Relaxed crystal structures

Li2MoO3 (C2/m), relaxed in r2SCAN+U:
{"group": "C2/m", "cell": {"a": 5.159, "b": 8.881, "c": 5.217, "beta": 110.19}, "sites": [["Li", "2a", 0, 0, 0], ["Li", "2d", 0, 0.5, 0.5], ["Li", "4g", 0, 0.3437, 0], ["Mo", "4h", 0, 0.1751, 0.5], ["O", "4i", 0.2283, 0, 0.725], ["O", "8j", 0.2448, 0.3264, 0.744]]}

Li4MoO5 (P-1), relaxed in r2SCAN+U:
{"group": "P-1", "cell": {"a": 5.107, "b": 7.66, "c": 5.048, "alpha": 102.19, "beta": 101.45, "gamma": 108.07}, "sites": [["Mo", "2i", 0.2301, 0.2177, 0.1033], ["Li", "1c", 0, 0.5, 0], ["Li", "1b", 0, 0, 0.5], ["Li", "2i", 0.603, 0.0983, 0.7807], ["Li", "2i", 0.3842, 0.3886, 0.6889], ["Li", "2i", 0.1883, 0.7027, 0.5772], ["O", "2i", 0.5729, 0.3379, 0.0496], ["O", "2i", 0.8225, 0.0409, 0.1314], ["O", "2i", 0.1877, 0.4253, 0.3311], ["O", "2i", 0.3924, 0.1552, 0.4245], ["O", "2i", 0.0126, 0.248, 0.7764]]}

Li3NiMoO5 (P-1), relaxed in r2SCAN+U:
{"group": "P-1", "cell": {"a": 5.133, "b": 7.829, "c": 5.059, "alpha": 101.28, "beta": 101.15, "gamma": 108.52}, "sites": [["Mo", "2i", 0.1993, 0.2003, 0.1], ["Li", "1c", 0, 0.5, 0], ["Li", "1b", 0, 0, 0.5], ["Li", "2i", 0.5857, 0.0998, 0.7886], ["Ni", "2i", 0.3995, 0.4004, 0.7001], ["Li", "2i", 0.192, 0.6914, 0.5893], ["O", "2i", 0.5786, 0.3473, 0.057], ["O", "2i", 0.8088, 0.0454, 0.1409], ["O", "2i", 0.2054, 0.4414, 0.3381], ["O", "2i", 0.3834, 0.1537, 0.4269], ["O", "2i", 0.0121, 0.2461, 0.7755]]}

NiMoO4 (P2/c), relaxed in r2SCAN+U:
{"group": "P2/c", "cell": {"a": 4.604, "b": 5.687, "c": 4.871, "beta": 89.22}, "sites": [["Ni", "2f", 0.5, 0.661, 0.25], ["Mo", "2e", 0, 0.1862, 0.25], ["O", "4g", 0.2202, 0.8922, 0.4341], ["O", "4g", 0.2575, 0.3781, 0.4055]]}

Li2Ni2MoO5 (P-1), relaxed in r2SCAN+U:
{"group": "P-1", "cell": {"a": 5.115, "b": 7.905, "c": 5.163, "alpha": 101.53, "beta": 99.24, "gamma": 109.97}, "sites": [["Mo", "2i", 0.2041, 0.1998, 0.1034], ["Ni", "1c", 0, 0.5, 0], ["Ni", "1b", 0, 0, 0.5], ["Li", "2i", 0.5857, 0.0957, 0.7773], ["Ni", "2i", 0.3973, 0.3992, 0.696], ["Li", "2i", 0.1931, 0.6928, 0.5824], ["O", "2i", 0.5899, 0.3533, 0.0537], ["O", "2i", 0.8097, 0.0519, 0.1537], ["O", "2i", 0.2024, 0.4467, 0.3406], ["O", "2i", 0.3878, 0.1559, 0.4427], ["O", "2i", 0.0057, 0.2475, 0.7657]]}
